Relaxed crystal structures

InGa3N4 (P-43m), relaxed in r2SCAN+rVV10:
{"group": "P-43m", "cell": {"a": 4.612}, "sites": [["In", "1a", 0, 0, 0], ["Ga", "3c", 0, 0.5, 0.5], ["N", "4e", 0.2646, 0.2646, 0.2646]]}

GaO(NO3) (Pca21), relaxed in r2SCAN+rVV10:
{"group": "Pca2_1", "cell": {"a": 6.177, "b": 7.936, "c": 5.639}, "sites": [["Ga", "4a", 0.1375, -0.0184, 0], ["O", "4a", 0.3939, -0.0502, 0.1701], ["O", "4a", 0.2516, 0.2179, -0.0952], ["O", "4a", 0.576, 0.2581, 0.0621], ["N", "4a", 0.3947, 0.3197, -0.0069], ["O", "4a", 0.3604, 0.4671, 0.0045]]}

Ga3N2O2F11 (C2/m), relaxed in r2SCAN+rVV10:
{"group": "C2/m", "cell": {"a": 23.467, "b": 3.771, "c": 5.276, "beta": 104.8}, "sites": [["Ga", "2a", 0, 0, 0], ["Ga", "4i", 0.1135, 0, 0.6277], ["F", "2b", 0, 0.5, 0], ["F", "4i", 0.0435, 0, 0.3539], ["F", "4i", 0.0696, 0, 0.8849], ["F", "4i", 0.1816, 0, 0.9061], ["F", "4i", 0.16, 0, 0.3911], ["F", "4i", 0.1128, 0.5, 0.6288], ["N", "4i", 0.1786, 0.5, 0.1681], ["O", "4i", 0.225, 0.5, 0.2647]]}

Ga3N2O2F11 (P-1), relaxed in r2SCAN+rVV10:
{"group": "P-1", "cell": {"a": 3.78, "b": 5.342, "c": 11.297, "alpha": 76.33, "beta": 89.3, "gamma": 90.14}, "sites": [["Ga", "1a", 0, 0, 0], ["Ga", "2i", 0.0087, 0.617, 0.7665], ["N", "2i", 0.3889, 0.7911, 0.3668], ["O", "2i", 0.4464, 0.7739, 0.4621], ["F", "1d", 0.5, 0, 0], ["F", "2i", 0.0022, 0.7466, 0.9081], ["F", "2i", 0.0056, 0.2682, 0.8584], ["F", "2i", 0.0252, 0.9469, 0.6651], ["F", "2i", 0.0094, 0.4864, 0.6273], ["F", "2i", 0.4913, 0.3854, 0.2313]]}

Ga3N2O2F11 (C2/c), relaxed in r2SCAN+rVV10:
{"group": "C2/c", "cell": {"a": 22.256, "b": 5.191, "c": 7.332, "beta": 90.78}, "sites": [["Ga", "4a", 0, 0, 0], ["Ga", "8f", 0.1141, 0.5014, 1.026], ["F", "4e", 0, 0.9055, 0.25], ["F", "8f", 0.0435, 0.3036, 0.0594], ["F", "8f", 0.0707, 0.8056, 0.9656], ["F", "8f", 0.1611, 0.2164, 0.0837], ["F", "8f", 0.1858, 0.6798, 0.9908], ["F", "8f", 0.1126, 0.6043, 0.2754], ["N", "8f", 0.1808, 0.9899, 0.3303], ["O", "8f", 0.2269, 0.9337, 0.3049]]}

Ga3N2O2F11 (C2/c), relaxed in r2SCANh:
{"group": "C2/c", "cell": {"a": 22.571, "b": 5.268, "c": 7.394, "beta": 92.58}, "sites": [["Ga", "4a", 0, 0, 0], ["Ga", "8f", 0.1135, 0.5009, 0.0302], ["F", "4e", 0, 0.9219, 0.25], ["F", "8f", 0.0454, 0.2947, 0.0529], ["F", "8f", 0.068, 0.7969, 0.9759], ["F", "8f", 0.1617, 0.2245, 0.0842], ["F", "8f", 0.1822, 0.6906, 1.0044], ["F", "8f", 0.1121, 0.5902, 0.2796], ["N", "8f", 0.1778, 0.9936, 0.333], ["O", "8f", 0.2231, 0.9423, 0.3135]]}

Ga2O2NCl5 (P-1), relaxed in r2SCAN+rVV10:
{"group": "P-1", "cell": {"a": 6.941, "b": 8.72, "c": 8.861, "alpha": 87.13, "beta": 76.41, "gamma": 107.15}, "sites": [["Ga", "2i", 0.9413, 0.1263, 0.0705], ["Ga", "2i", 0.8155, 0.7833, 0.316], ["O", "2i", 0.9361, 0.914, 0.1303], ["Cl", "2i", 0.15, 0.3079, 0.1617], ["Cl", "2i", 0.6355, 0.1489, 0.1056], ["Cl", "2i", 0.7315, -0.0679, 0.4965], ["Cl", "2i", 0.0323, 0.6599, 0.3542], ["Cl", "2i", 0.5245, 0.6008, 0.3058], ["N", "2i", 0.3319, 0.7469, 0.5164], ["O", "2i", 0.2667, 0.6751, 0.6315]]}

Ga3N2O2F11 (C2/m), relaxed in r2SCAN+rVV10:
{"group": "C2/m", "cell": {"a": 10.676, "b": 11.006, "c": 3.82, "beta": 90.63}, "sites": [["Ga", "2a", 0, 0, 0], ["Ga", "4e", 0.25, 0.25, 0], ["N", "4i", 0.3673, 0, 0.62], ["O", "4i", 0.2728, 0, 0.5153], ["F", "2c", 0, 0, 0.5], ["F", "4f", 0.25, 0.25, 0.5], ["F", "8j", 0.1263, 0.1197, 0.9971], ["F", "8j", 0.1283, 0.366, 0.9901]]}

Ga3N2O2F11 (P21/c), relaxed in r2SCAN+rVV10:
{"group": "P2_1/c", "cell": {"a": 3.826, "b": 10.922, "c": 10.39, "beta": 91.98}, "sites": [["Ga", "2a", 0, 0, 0], ["Ga", "4e", 0.0073, 0.2148, 0.288], ["N", "4e", 0.4015, 0.5531, 0.8773], ["O", "4e", 0.4939, 0.0369, 0.7164], ["F", "2b", 0.5, 0, 0], ["F", "4e", 0.0016, 0.1511, 0.9091], ["F", "4e", 0.0043, 0.6785, 0.8473], ["F", "4e", 0.0106, 0.0815, 0.1589], ["F", "4e", 0.0267, 0.0936, 0.4071], ["F", "4e", 0.4923, 0.7158, 0.2138]]}
